Relaxed structures from a DFT study of these cases:
- a 2-atom Al cluster on monolayer 1T-PtSe2
- a single Al adatom on monolayer 1T-PtSe2
- a 3-atom Al cluster on monolayer 1T-PtSe2
- a 4-atom Al cluster on monolayer 1T-PtSe2
- a 5-atom Al cluster on monolayer 1T-PtSe2
- a 6-atom Al cluster on monolayer 1T-PtSe2

They can include metastable forms and reference structures, such as a clean host or a free molecule. Learned potentials proposed many of the starting structures, and made any amorphous part.

A clean slab (16 Pt and 32 Se atoms), relaxed in r2SCAN+rVV10:
48
Lattice="14.7368 0 0 7.3684 12.7624 0 0 0 21.2" pbc="T T F"
Se 3.684 2.127 2
Se 7.368 2.127 2
Se 11.053 2.127 2
Se 14.737 2.127 2
Se 5.526 5.318 2
Se 9.211 5.318 2
Se 12.895 5.318 2
Se 16.579 5.318 2
Se 7.368 8.508 2
Se 11.053 8.508 2
Se 14.737 8.508 2
Se 18.421 8.508 2
Se 9.211 11.699 2
Se 12.895 11.699 2
Se 16.579 11.699 2
Se 20.263 11.699 2
Pt 0 0 3.326
Pt 3.684 0 3.326
Pt 7.368 0 3.326
Pt 11.053 0 3.326
Pt 1.842 3.191 3.326
Pt 5.526 3.191 3.326
Pt 9.21 3.191 3.326
Pt 12.895 3.191 3.326
Pt 3.684 6.381 3.326
Pt 7.368 6.381 3.326
Pt 11.053 6.381 3.326
Pt 14.737 6.381 3.326
Pt 5.526 9.572 3.326
Pt 9.21 9.572 3.326
Pt 12.895 9.572 3.326
Pt 16.579 9.572 3.326
Se 1.842 1.063 4.651
Se 5.526 1.063 4.651
Se 9.211 1.063 4.651
Se 12.895 1.063 4.651
Se 3.684 4.254 4.651
Se 7.368 4.254 4.651
Se 11.053 4.254 4.651
Se 14.737 4.254 4.651
Se 5.526 7.445 4.651
Se 9.21 7.445 4.651
Se 12.895 7.445 4.651
Se 16.579 7.445 4.651
Se 7.368 10.635 4.651
Se 11.053 10.635 4.651
Se 14.737 10.635 4.651
Se 18.421 10.635 4.651

A slab (1 Al, 16 Pt and 32 Se atoms, net moment 1 μB), relaxed in r2SCAN+rVV10:
49
Lattice="14.7368 0 0 7.3684 12.7624 0 0 0 21.2" pbc="T T F"
Se 3.671 2.178 1.946
Se 5.535 5.323 1.939
Se 16.617 5.281 1.946
Se 7.375 2.134 1.968
Se 11.054 2.118 2
Se 14.729 2.123 2.001
Se 9.228 5.331 1.994
Se 12.884 5.329 2.017
Se 7.389 8.517 1.994
Se 11.064 8.515 2.045
Se 14.713 8.526 2.019
Se 18.43 8.51 1.968
Se 9.215 11.684 2.017
Se 12.898 11.67 2.019
Se 16.559 11.687 2.021
Se 20.256 11.705 2
Pt 3.687 0.023 3.306
Pt 7.352 0.02 3.332
Pt 14.734 -0.001 3.329
Pt 1.843 3.191 3.312
Pt 5.528 3.201 3.282
Pt 9.21 3.195 3.308
Pt 12.892 3.189 3.329
Pt 3.694 6.377 3.282
Pt 7.366 6.38 3.303
Pt 14.758 6.372 3.306
Pt 16.588 9.547 3.331
Pt 5.529 9.569 3.308
Pt 18.414 12.758 3.334
Pt 11.036 6.379 3.358
Pt 9.201 9.559 3.357
Pt 12.909 9.58 3.378
Se 1.844 1.077 4.642
Se 5.504 1.102 4.633
Se 9.2 1.08 4.645
Se 14.75 4.249 4.642
Se 3.697 4.262 4.617
Se 7.359 4.255 4.623
Se 5.523 7.436 4.623
Se 16.601 7.406 4.632
Se 18.43 10.618 4.645
Se 12.893 1.063 4.655
Se 11.043 4.241 4.658
Se 9.186 7.43 4.681
Se 12.883 7.418 4.746
Se 7.352 10.634 4.658
Se 11.024 10.639 4.746
Se 14.773 10.656 4.738
Al 12.788 9.511 6.264

A slab (1 Al, 16 Pt and 32 Se atoms, net moment 1 μB), relaxed in r2SCAN+rVV10:
49
Lattice="14.7368 0 0 7.3684 12.7624 0 0 0 21.2" pbc="T T F"
Se 11.034 2.216 1.925
Se 9.278 5.257 1.925
Se 3.686 2.125 2.004
Se 7.36 2.122 2.004
Se 14.742 2.123 1.98
Se 5.504 5.332 2.021
Se 12.889 5.314 1.951
Se 16.606 5.329 2.014
Se 7.341 8.524 2.006
Se 11.052 8.515 1.98
Se 14.76 8.526 2.014
Se 18.417 8.506 2.044
Se 9.215 11.702 1.996
Se 12.894 11.701 2.004
Se 16.581 11.673 2.021
Se 20.263 11.668 2.006
Pt 3.685 0 3.33
Pt 11.055 0.031 3.286
Pt 14.735 0.001 3.316
Pt 5.526 3.193 3.333
Pt 9.21 3.19 3.314
Pt 12.888 3.2 3.284
Pt 16.576 3.189 3.323
Pt 7.396 6.368 3.285
Pt 11.057 6.371 3.284
Pt 14.721 6.372 3.311
Pt 9.21 9.57 3.315
Pt 12.892 9.57 3.323
Pt 14.739 12.761 3.333
Pt 18.417 6.378 3.379
Pt 5.529 9.573 3.372
Pt 16.574 9.57 3.379
Se 1.836 1.066 4.647
Se 9.223 1.075 4.639
Se 12.881 1.083 4.61
Se 14.72 4.247 4.631
Se 7.384 4.26 4.638
Se 11.058 4.257 4.627
Se 9.22 7.423 4.61
Se 12.88 7.433 4.632
Se 11.051 10.629 4.647
Se 5.53 1.066 4.658
Se 3.68 4.233 4.675
Se 16.565 7.437 4.727
Se 5.502 7.467 4.746
Se 7.389 10.647 4.66
Se 14.716 10.642 4.675
Se 18.428 10.603 4.746
Al 18.405 8.497 6.351

A slab (1 Al, 16 Pt and 32 Se atoms), relaxed in r2SCAN+rVV10:
49
Lattice="14.7368 0 0 7.3684 12.7624 0 0 0 21.2" pbc="T T F"
Se 3.684 2.127 1.943
Se 7.361 2.12 1.976
Se 11.053 2.142 2.013
Se 14.744 2.119 1.977
Se 5.517 5.315 1.976
Se 9.232 5.33 2.024
Se 12.873 5.33 2.025
Se 16.589 5.315 1.977
Se 7.381 8.501 2.013
Se 11.053 8.483 2.025
Se 14.724 8.501 2.014
Se 18.421 8.513 1.996
Se 9.208 11.709 1.977
Se 12.898 11.708 1.977
Se 16.583 11.696 1.996
Se 20.26 11.697 1.997
Pt 0.003 0.001 3.312
Pt 3.684 0.009 3.297
Pt 7.366 0.001 3.311
Pt 11.053 0 3.325
Pt 1.85 3.186 3.297
Pt 5.518 3.186 3.297
Pt 9.193 3.188 3.33
Pt 12.912 3.188 3.331
Pt 3.684 6.379 3.311
Pt 7.357 6.367 3.33
Pt 14.747 6.367 3.331
Pt 5.527 9.572 3.325
Pt 9.217 9.588 3.331
Pt 12.888 9.588 3.331
Pt 16.578 9.571 3.326
Pt 11.053 6.381 3.374
Se 1.851 1.069 4.627
Se 5.519 1.068 4.626
Se 9.2 1.056 4.645
Se 12.905 1.056 4.646
Se 3.685 4.245 4.626
Se 5.514 7.439 4.645
Se 16.591 7.438 4.645
Se 7.367 10.648 4.646
Se 14.737 10.649 4.646
Se 18.421 10.635 4.649
Se 7.346 4.241 4.653
Se 11.052 4.225 4.732
Se 14.76 4.241 4.654
Se 9.185 7.459 4.732
Se 12.921 7.46 4.733
Se 11.052 10.662 4.654
Al 11.057 6.384 6.295

A clean slab (16 Pt and 32 Se atoms), relaxed in PBEsol:
48
Lattice="14.8016 0 0 7.4008 12.8186 0 0 0 21.2933" pbc="T T F"
Se 3.7 2.136 2.045
Se 7.401 2.136 2.045
Se 11.101 2.136 2.045
Se 14.802 2.136 2.045
Se 5.551 5.341 2.045
Se 9.251 5.341 2.045
Se 12.951 5.341 2.045
Se 16.652 5.341 2.045
Se 7.401 8.546 2.045
Se 11.101 8.546 2.045
Se 14.802 8.546 2.045
Se 18.502 8.546 2.045
Se 9.251 11.75 2.045
Se 12.951 11.75 2.045
Se 16.652 11.75 2.045
Se 20.352 11.75 2.045
Pt 0 0 3.34
Pt 3.7 0 3.34
Pt 7.401 0 3.34
Pt 11.101 0 3.34
Pt 1.85 3.205 3.34
Pt 5.551 3.205 3.34
Pt 9.251 3.205 3.34
Pt 12.951 3.205 3.34
Pt 3.7 6.409 3.34
Pt 7.401 6.409 3.34
Pt 11.101 6.409 3.34
Pt 14.802 6.409 3.34
Pt 5.551 9.614 3.34
Pt 9.251 9.614 3.34
Pt 12.951 9.614 3.34
Pt 16.652 9.614 3.34
Se 1.85 1.068 4.636
Se 5.551 1.068 4.636
Se 9.251 1.068 4.636
Se 12.951 1.068 4.636
Se 3.7 4.273 4.636
Se 7.401 4.273 4.636
Se 11.101 4.273 4.636
Se 14.802 4.273 4.636
Se 5.551 7.478 4.636
Se 9.251 7.478 4.636
Se 12.951 7.478 4.636
Se 16.652 7.478 4.636
Se 7.401 10.682 4.636
Se 11.101 10.682 4.636
Se 14.802 10.682 4.636
Se 18.502 10.682 4.636

A slab (1 Al, 16 Pt and 32 Se atoms), relaxed in PBEsol:
49
Lattice="14.8016 0 0 7.4008 12.8186 0 0 0 21.2933" pbc="T T F"
Se 3.7 2.137 1.989
Se 7.391 2.128 2.026
Se 14.812 2.128 2.025
Se 5.538 5.337 2.026
Se 16.664 5.337 2.025
Se 18.502 8.549 2.041
Se 16.655 11.748 2.041
Se 20.349 11.749 2.041
Se 9.249 11.763 2.025
Se 12.954 11.763 2.025
Se 11.101 2.151 2.056
Se 9.273 5.354 2.065
Se 12.93 5.354 2.065
Se 7.413 8.539 2.056
Se 11.101 8.521 2.065
Se 14.789 8.539 2.056
Pt 0.002 0.001 3.329
Pt 3.7 0.011 3.315
Pt 7.399 0.001 3.329
Pt 11.101 0 3.339
Pt 1.86 3.199 3.315
Pt 5.541 3.199 3.316
Pt 9.236 3.203 3.345
Pt 12.967 3.203 3.345
Pt 3.701 6.407 3.328
Pt 7.392 6.397 3.345
Pt 14.811 6.397 3.345
Pt 5.551 9.614 3.339
Pt 9.257 9.628 3.345
Pt 12.945 9.628 3.345
Pt 16.652 9.614 3.339
Pt 11.101 6.409 3.388
Se 1.858 1.073 4.616
Se 5.543 1.073 4.616
Se 9.242 1.062 4.63
Se 12.96 1.061 4.63
Se 3.7 4.264 4.616
Se 7.381 4.261 4.637
Se 14.822 4.261 4.637
Se 5.54 7.473 4.63
Se 16.662 7.473 4.63
Se 7.399 10.694 4.63
Se 11.101 10.706 4.637
Se 14.803 10.694 4.63
Se 18.502 10.682 4.633
Se 11.101 4.245 4.708
Se 9.227 7.491 4.708
Se 12.976 7.492 4.708
Al 11.101 6.409 6.27

A clean slab (16 Pt and 32 Se atoms), relaxed in rev-vdW-DF2:
48
Lattice="14.8747 0 0 7.4374 12.8819 0 0 0 21.3984" pbc="T T F"
Se 3.719 2.147 2.03
Se 7.437 2.147 2.03
Se 11.156 2.147 2.03
Se 14.875 2.147 2.03
Se 5.578 5.367 2.03
Se 9.297 5.367 2.03
Se 13.015 5.367 2.03
Se 16.734 5.367 2.03
Se 7.437 8.588 2.03
Se 11.156 8.588 2.03
Se 14.875 8.588 2.03
Se 18.593 8.588 2.03
Se 9.297 11.808 2.03
Se 13.015 11.808 2.03
Se 16.734 11.808 2.03
Se 20.453 11.808 2.03
Pt 0 0 3.357
Pt 3.719 0 3.357
Pt 7.437 0 3.357
Pt 11.156 0 3.357
Pt 1.859 3.22 3.357
Pt 5.578 3.22 3.357
Pt 9.297 3.22 3.357
Pt 13.015 3.22 3.357
Pt 3.719 6.441 3.357
Pt 7.437 6.441 3.357
Pt 11.156 6.441 3.357
Pt 14.875 6.441 3.357
Pt 5.578 9.661 3.357
Pt 9.297 9.661 3.357
Pt 13.015 9.661 3.357
Pt 16.734 9.661 3.357
Se 1.859 1.073 4.684
Se 5.578 1.073 4.684
Se 9.297 1.073 4.684
Se 13.015 1.073 4.684
Se 3.719 4.294 4.684
Se 7.437 4.294 4.684
Se 11.156 4.294 4.684
Se 14.875 4.294 4.684
Se 5.578 7.514 4.684
Se 9.297 7.514 4.684
Se 13.015 7.514 4.684
Se 16.734 7.514 4.684
Se 7.437 10.735 4.684
Se 11.156 10.735 4.684
Se 14.875 10.735 4.684
Se 18.593 10.735 4.684

A slab (1 Al, 16 Pt and 32 Se atoms), relaxed in rev-vdW-DF2:
49
Lattice="14.8747 0 0 7.4374 12.8819 0 0 0 21.3984" pbc="T T F"
Se 3.717 2.146 1.973
Se 7.43 2.139 2.009
Se 14.884 2.14 2.009
Se 11.155 2.159 2.041
Se 5.568 5.364 2.009
Se 16.745 5.363 2.009
Se 7.447 8.581 2.041
Se 14.862 8.58 2.041
Se 18.595 8.592 2.025
Se 9.296 11.821 2.009
Se 13.017 11.82 2.009
Se 16.738 11.808 2.025
Se 20.448 11.806 2.026
Se 9.321 5.382 2.056
Se 12.991 5.383 2.056
Se 11.157 8.559 2.055
Pt 0.002 0.001 3.342
Pt 3.719 0.011 3.333
Pt 7.436 0.001 3.343
Pt 1.869 3.215 3.332
Pt 5.568 3.215 3.329
Pt 3.719 6.439 3.343
Pt 11.156 0 3.358
Pt 9.281 3.218 3.363
Pt 13.03 3.218 3.36
Pt 7.427 6.429 3.363
Pt 11.156 6.441 3.411
Pt 14.885 6.429 3.363
Pt 5.578 9.662 3.357
Pt 9.302 9.676 3.36
Pt 13.01 9.676 3.362
Pt 16.734 9.662 3.353
Se 1.865 1.077 4.662
Se 5.571 1.079 4.662
Se 9.286 1.065 4.678
Se 13.027 1.066 4.678
Se 3.72 4.285 4.661
Se 7.415 4.281 4.685
Se 14.895 4.281 4.685
Se 5.566 7.509 4.678
Se 16.747 7.511 4.677
Se 7.436 10.748 4.677
Se 14.878 10.747 4.677
Se 18.592 10.734 4.682
Se 11.155 10.758 4.685
Se 11.156 4.262 4.758
Se 9.269 7.531 4.757
Se 13.043 7.531 4.758
Al 11.153 6.439 6.395

A slab (2 Al, 16 Pt and 32 Se atoms), relaxed in r2SCAN+rVV10:
50
Lattice="14.7368 0 0 7.3684 12.7624 0 0 0 21.2" pbc="T T F"
Se 5.539 5.306 1.93
Se 16.559 5.344 1.894
Se 14.809 8.454 1.864
Se 18.382 8.515 1.893
Se 16.541 11.675 1.924
Se 3.68 2.076 1.987
Se 7.381 2.128 1.966
Se 11.082 2.126 2.032
Se 9.221 5.309 1.984
Se 12.882 5.287 2
Se 7.399 8.514 1.987
Se 11.032 8.531 2.02
Se 12.891 11.678 1.965
Se 14.725 2.05 2.126
Se 9.144 11.743 2.139
Se 20.357 11.756 2.117
Pt 18.415 6.394 3.222
Pt 5.528 3.186 3.281
Pt 9.212 3.186 3.316
Pt 16.582 3.242 3.282
Pt 7.365 6.369 3.286
Pt 11.055 6.381 3.319
Pt 14.747 6.374 3.265
Pt 20.234 9.549 3.276
Pt 12.918 9.566 3.26
Pt 16.559 9.559 3.253
Pt 18.408 12.741 3.309
Pt 14.741 12.755 3.28
Pt 12.892 3.202 3.389
Pt 9.175 9.557 3.381
Pt 11.071 12.746 3.365
Pt 0.035 0.009 3.591
Se 9.201 1.042 4.618
Se 5.559 1.064 4.623
Se 3.693 4.3 4.573
Se 7.354 4.251 4.615
Se 5.495 7.427 4.575
Se 9.201 7.404 4.647
Se 16.586 7.441 4.574
Se 12.928 7.463 4.6
Se 14.739 10.617 4.588
Se 18.389 10.605 4.6
Se 11.03 4.273 4.667
Se 14.757 4.286 4.669
Se 7.328 10.511 4.841
Se 10.969 10.656 4.813
Se 12.842 1.125 4.854
Se 1.997 1.291 4.868
Al 9.008 11.786 6.077
Al 14.765 1.091 6.48

A slab (2 Al, 16 Pt and 32 Se atoms), relaxed in r2SCAN+rVV10:
50
Lattice="14.7368 0 0 7.3684 12.7624 0 0 0 21.2" pbc="T T F"
Se 7.176 8.379 1.71
Se 5.47 5.268 1.847
Se 18.311 8.427 1.768
Se 16.485 5.291 1.909
Se 16.568 11.718 1.915
Se 7.385 2.124 1.962
Se 11.081 2.143 1.983
Se 9.235 5.343 1.958
Se 12.844 5.34 2.015
Se 14.624 8.495 1.968
Se 20.309 11.743 1.954
Se 3.653 2.011 2.058
Se 14.723 2.057 2.074
Se 12.92 11.69 2.127
Se 11.045 8.639 2.22
Se 9.284 11.702 2.226
Pt 20.152 9.522 3.1
Pt 18.365 6.345 3.174
Pt 7.314 6.357 3.193
Pt 16.566 9.551 3.183
Pt 7.427 0.026 3.338
Pt 5.531 3.195 3.262
Pt 9.223 3.213 3.282
Pt 12.891 3.203 3.343
Pt 16.561 3.167 3.324
Pt 14.7 6.375 3.309
Pt 9.041 9.501 3.348
Pt 18.428 12.755 3.268
Pt 11.026 6.414 3.366
Pt 12.982 9.595 3.491
Pt 22.057 12.76 3.452
Pt 3.817 0.041 3.565
Se 5.45 7.429 4.451
Se 16.584 7.449 4.544
Se 18.394 10.583 4.516
Se 9.266 1.091 4.618
Se 3.682 4.27 4.574
Se 7.356 4.274 4.575
Se 11.033 4.269 4.643
Se 9.081 7.394 4.616
Se 12.808 1.076 4.726
Se 5.688 1.191 4.728
Se 14.75 4.267 4.651
Se 12.906 7.417 4.724
Se 7.121 10.487 4.701
Se 14.928 10.657 4.672
Se 1.866 1.08 4.884
Al 9.606 11.086 5.053
Se 11.893 10.97 5.319
Al 7.536 12.536 6.339

A slab (2 Al, 16 Pt and 32 Se atoms), relaxed in r2SCAN+rVV10:
50
Lattice="14.7368 0 0 7.3684 12.7624 0 0 0 21.2" pbc="T T F"
Se 9.206 5.325 1.944
Se 7.374 8.5 1.942
Se 11.016 8.486 1.925
Se 3.695 2.126 2.03
Se 7.371 2.128 2.01
Se 11.041 2.123 2.004
Se 14.744 2.132 2.006
Se 5.518 5.313 1.975
Se 12.899 5.306 1.975
Se 16.583 5.331 2.034
Se 14.776 8.506 2.007
Se 18.425 8.508 2.01
Se 9.204 11.709 1.975
Se 12.913 11.734 2.005
Se 16.561 11.688 2.044
Se 20.255 11.692 2.002
Pt 11.064 0.006 3.338
Pt 1.845 3.193 3.345
Pt 5.538 3.194 3.342
Pt 9.205 3.226 3.307
Pt 12.893 3.192 3.32
Pt 3.695 6.39 3.345
Pt 7.37 6.381 3.284
Pt 11.045 6.381 3.278
Pt 14.723 6.384 3.336
Pt 5.556 9.549 3.304
Pt 9.207 9.566 3.277
Pt 12.881 9.564 3.269
Pt 7.37 12.761 3.319
Pt 11.048 12.752 3.333
Pt 7.341 0.02 3.362
Pt 16.582 9.537 3.365
Se 7.379 4.287 4.642
Se 11.051 4.276 4.632
Se 5.563 7.439 4.642
Se 9.21 7.445 4.606
Se 12.856 7.457 4.617
Se 7.388 10.623 4.63
Se 11.044 10.598 4.615
Se 1.837 1.052 4.654
Se 5.502 1.076 4.723
Se 9.232 1.058 4.704
Se 12.91 1.072 4.657
Se 3.694 4.26 4.666
Se 14.723 4.255 4.655
Se 16.578 7.417 4.731
Se 14.705 10.621 4.737
Se 18.433 10.655 4.702
Al 16.618 10.042 6.433
Al 15.203 12.525 6.467

A slab (2 Al, 16 Pt and 32 Se atoms), relaxed in r2SCAN+rVV10:
50
Lattice="14.7368 0 0 7.3684 12.7624 0 0 0 21.2" pbc="T T F"
Se 14.74 8.756 1.738
Se 7.369 2.16 1.936
Se 11.067 8.489 1.917
Se 12.919 11.687 1.866
Se 16.565 11.691 1.872
Se 3.634 2.173 2.021
Se 11.115 2.17 2.024
Se 16.559 5.235 2.047
Se 5.533 5.327 1.987
Se 9.2 5.328 1.973
Se 12.927 5.263 2.012
Se 7.352 8.528 2.025
Se 18.46 8.51 1.976
Se 20.339 11.733 2.123
Se 9.111 11.759 2.105
Se 14.735 2.053 2.208
Pt 14.735 6.431 3.19
Pt 12.908 9.579 3.211
Pt 16.57 9.586 3.219
Pt 14.737 12.761 3.211
Pt 5.533 3.2 3.3
Pt 9.211 3.203 3.293
Pt 7.37 6.387 3.322
Pt 11.068 6.382 3.274
Pt 18.412 6.378 3.302
Pt 9.234 9.571 3.302
Pt 11.085 12.754 3.263
Pt 18.379 12.751 3.285
Pt 12.893 3.2 3.445
Pt 20.246 9.564 3.376
Pt 1.865 3.161 3.466
Pt 7.368 12.745 3.599
Se 12.941 7.471 4.532
Se 16.524 7.473 4.541
Se 14.734 10.64 4.534
Se 5.556 1.038 4.569
Se 9.17 1.05 4.579
Se 7.375 4.247 4.623
Se 9.245 7.448 4.611
Se 11.102 10.624 4.587
Se 18.354 10.631 4.636
Se 3.73 4.284 4.673
Se 11.018 4.296 4.657
Se 5.508 7.423 4.654
Se 7.362 10.513 4.824
Se 1.982 1.032 4.886
Se 12.682 1.009 4.888
Se 14.743 4.131 4.943
Al 14.781 1.954 6.128
Al 21.169 12.243 6.579

A slab (2 Al, 16 Pt and 32 Se atoms), relaxed in r2SCAN+rVV10:
50
Lattice="14.7368 0 0 7.3684 12.7624 0 0 0 21.2" pbc="T T F"
Se 7.185 8.382 1.712
Se 5.477 5.261 1.844
Se 18.314 8.433 1.753
Se 16.49 5.271 1.908
Se 16.564 11.719 1.908
Se 7.383 2.126 1.965
Se 11.078 2.147 1.979
Se 9.237 5.343 1.958
Se 12.845 5.333 2.01
Se 14.615 8.502 1.963
Se 20.313 11.745 1.954
Se 3.654 2.007 2.068
Se 14.724 2.052 2.084
Se 12.919 11.691 2.133
Se 11.032 8.653 2.234
Se 9.287 11.697 2.248
Pt 20.151 9.522 3.093
Pt 18.367 6.345 3.158
Pt 7.316 6.358 3.192
Pt 16.566 9.55 3.171
Pt 7.426 0.026 3.337
Pt 5.531 3.195 3.267
Pt 9.222 3.212 3.284
Pt 12.887 3.202 3.343
Pt 16.56 3.167 3.333
Pt 14.704 6.374 3.294
Pt 18.428 12.759 3.259
Pt 11.028 6.414 3.364
Pt 9.035 9.502 3.375
Pt 12.981 9.596 3.497
Pt 22.052 12.755 3.465
Pt 3.821 0.041 3.582
Se 5.447 7.428 4.442
Se 16.587 7.447 4.528
Se 18.39 10.584 4.503
Se 9.267 1.088 4.616
Se 3.684 4.278 4.574
Se 7.356 4.277 4.575
Se 11.034 4.268 4.639
Se 14.748 4.273 4.649
Se 9.081 7.387 4.624
Se 12.8 1.077 4.721
Se 5.693 1.196 4.734
Se 12.91 7.412 4.718
Se 7.106 10.484 4.691
Se 14.934 10.652 4.667
Se 1.864 1.085 4.891
Al 9.607 11.106 5.067
Se 11.904 10.975 5.322
Al 7.579 12.534 6.402

A slab (2 Al, 16 Pt and 32 Se atoms), relaxed in PBEsol:
50
Lattice="14.8016 0 0 7.4008 12.8186 0 0 0 21.2933" pbc="T T F"
Se 11.056 8.519 1.94
Se 11.093 2.134 2.041
Se 14.82 2.147 2.049
Se 5.533 5.33 2.035
Se 9.238 5.344 1.973
Se 12.963 5.33 2.011
Se 7.397 8.533 1.972
Se 14.852 8.539 2.046
Se 20.346 11.745 2.04
Se 9.248 11.766 2.011
Se 12.971 11.798 2.048
Se 3.721 2.136 2.096
Se 7.398 2.133 2.07
Se 16.662 5.358 2.095
Se 18.498 8.545 2.068
Se 16.628 11.737 2.1
Pt 0.004 0 3.326
Pt 9.248 3.239 3.318
Pt 12.953 3.209 3.326
Pt 7.401 6.409 3.293
Pt 11.09 6.406 3.271
Pt 5.578 9.595 3.317
Pt 9.243 9.606 3.271
Pt 12.931 9.602 3.252
Pt 7.372 0.019 3.401
Pt 11.116 0.008 3.351
Pt 1.857 3.209 3.371
Pt 5.567 3.209 3.382
Pt 3.712 6.422 3.38
Pt 14.788 6.413 3.354
Pt 16.653 9.58 3.399
Pt 11.098 12.804 3.357
Se 1.842 1.054 4.643
Se 12.973 1.08 4.633
Se 7.424 4.313 4.633
Se 11.103 4.299 4.604
Se 14.785 4.274 4.643
Se 5.596 7.478 4.632
Se 9.253 7.479 4.572
Se 12.902 7.494 4.582
Se 11.091 10.629 4.582
Se 7.424 10.67 4.604
Se 5.527 1.075 4.743
Se 9.288 1.076 4.689
Se 3.712 4.28 4.67
Se 16.645 7.454 4.739
Se 14.729 10.639 4.711
Se 18.526 10.709 4.687
Al 16.663 10.036 6.357
Al 15.162 12.623 6.35

A slab (2 Al, 16 Pt and 32 Se atoms), relaxed in rev-vdW-DF2:
50
Lattice="14.8747 0 0 7.4374 12.8819 0 0 0 21.3984" pbc="T T F"
Se 11.111 8.562 1.936
Se 7.437 2.141 2.047
Se 11.149 2.141 2.03
Se 14.887 2.154 2.035
Se 5.565 5.359 2.01
Se 9.288 5.377 1.957
Se 13.023 5.355 2
Se 7.442 8.574 1.957
Se 14.921 8.587 2.038
Se 18.589 8.591 2.048
Se 9.291 11.821 2.001
Se 13.037 11.849 2.037
Se 20.444 11.805 2.03
Se 3.734 2.145 2.07
Se 16.741 5.383 2.07
Se 16.711 11.795 2.088
Pt 0.003 -0.001 3.348
Pt 13.016 3.223 3.347
Pt 9.293 3.254 3.332
Pt 7.439 6.441 3.308
Pt 11.146 6.439 3.295
Pt 5.606 9.641 3.332
Pt 9.289 9.653 3.296
Pt 12.998 9.651 3.286
Pt 7.411 0.02 3.413
Pt 11.168 0.007 3.372
Pt 1.865 3.224 3.38
Pt 5.593 3.225 3.383
Pt 14.86 6.444 3.368
Pt 3.73 6.452 3.384
Pt 16.737 9.629 3.415
Pt 11.152 12.868 3.369
Se 9.297 7.514 4.627
Se 12.969 7.527 4.639
Se 11.144 10.689 4.639
Se 1.853 1.061 4.69
Se 9.33 1.082 4.739
Se 13.035 1.084 4.688
Se 3.731 4.301 4.706
Se 7.456 4.33 4.674
Se 11.154 4.318 4.655
Se 14.861 4.295 4.689
Se 5.621 7.512 4.674
Se 7.458 10.721 4.656
Se 18.617 10.759 4.74
Se 5.551 1.086 4.774
Se 16.731 7.484 4.776
Se 14.817 10.705 4.774
Al 16.761 10.064 6.466
Al 15.245 12.699 6.476

A slab (3 Al, 16 Pt and 32 Se atoms, net moment 1 μB), relaxed in r2SCAN+rVV10:
51
Lattice="14.7368 0 0 7.3684 12.7624 0 0 0 21.2" pbc="T T F"
Se 14.787 2.094 1.913
Se 9.22 11.721 1.931
Se 3.715 2.139 1.961
Se 7.31 2.09 2.021
Se 11.019 2.117 1.978
Se 5.522 5.279 1.997
Se 9.222 5.299 2.005
Se 12.888 5.336 1.993
Se 16.583 5.316 1.975
Se 18.408 8.513 2.017
Se 7.384 8.602 1.954
Se 11.064 8.601 1.974
Se 12.932 11.701 2.019
Se 20.307 11.65 1.951
Se 14.71 8.501 2.06
Se 16.555 11.705 2.05
Pt 12.919 3.164 3.246
Pt 3.689 0.005 3.298
Pt 1.852 3.18 3.277
Pt 9.206 3.183 3.333
Pt 14.745 6.346 3.34
Pt 3.682 6.371 3.315
Pt 7.365 6.391 3.256
Pt 11.045 6.407 3.304
Pt 5.531 9.571 3.326
Pt 9.226 9.637 3.304
Pt 7.385 12.757 3.275
Pt 18.453 12.752 3.295
Pt 7.34 0.002 3.393
Pt 5.501 3.162 3.357
Pt 12.873 9.605 3.372
Pt 16.571 9.568 3.363
Se 1.844 1.066 4.604
Se 12.922 1.059 4.601
Se 3.655 4.249 4.649
Se 14.735 4.195 4.616
Se 5.543 7.431 4.617
Se 7.373 10.661 4.636
Se 5.482 1.051 4.695
Se 11.13 4.181 4.688
Se 7.316 4.252 4.75
Se 16.585 7.42 4.661
Se 9.159 7.518 4.697
Se 14.734 10.629 4.711
Se 18.439 10.64 4.653
Se 11.034 10.683 4.668
Se 9.214 1.042 4.763
Se 12.877 7.46 4.768
Al 10.962 6.415 6.077
Al 9.044 3.129 6.169
Al 11.355 4.04 7.241

A slab (3 Al, 16 Pt and 32 Se atoms, net moment 1 μB), relaxed in r2SCAN+rVV10:
51
Lattice="14.7368 0 0 7.3684 12.7624 0 0 0 21.2" pbc="T T F"
Se 7.131 1.955 1.763
Se 3.637 2.095 1.834
Se 14.724 2.078 1.912
Se 5.547 5.319 1.944
Se 16.598 5.321 1.931
Se 9.162 11.67 1.93
Se 7.376 8.482 2.02
Se 11.04 8.5 2.041
Se 18.408 8.531 1.994
Se 12.893 11.643 1.956
Se 16.585 11.724 2.038
Se 20.217 11.708 2.013
Se 11.038 2.201 2.114
Se 9.289 5.281 2.134
Se 12.914 5.359 2.065
Se 14.716 8.516 2.057
Pt 5.459 3.142 3.199
Pt 1.844 3.172 3.214
Pt 11.025 12.75 3.215
Pt 9.064 3.125 3.275
Pt 3.696 6.376 3.274
Pt 7.373 6.369 3.344
Pt 14.79 6.374 3.35
Pt 9.205 9.594 3.328
Pt 20.254 9.573 3.322
Pt 14.684 12.747 3.307
Pt 22.093 12.749 3.289
Pt 11.063 0.031 3.371
Pt 12.981 3.207 3.351
Pt 11.118 6.401 3.44
Pt 12.866 9.593 3.371
Pt 16.58 9.588 3.35
Se 1.85 1.067 4.553
Se 5.45 1.055 4.551
Se 3.664 4.23 4.564
Se 7.207 4.234 4.649
Se 14.859 4.241 4.646
Se 5.508 7.438 4.63
Se 16.63 7.438 4.645
Se 7.357 10.65 4.647
Se 11.02 10.688 4.64
Se 9.152 1.036 4.709
Se 12.939 1.08 4.662
Se 14.728 10.646 4.685
Se 18.432 10.641 4.666
Se 9.196 7.501 4.776
Se 12.981 7.534 4.848
Se 11.547 4.409 5.013
Al 9.38 3.457 5.716
Al 11.045 6.628 6.23
Al 10.906 4.373 7.684
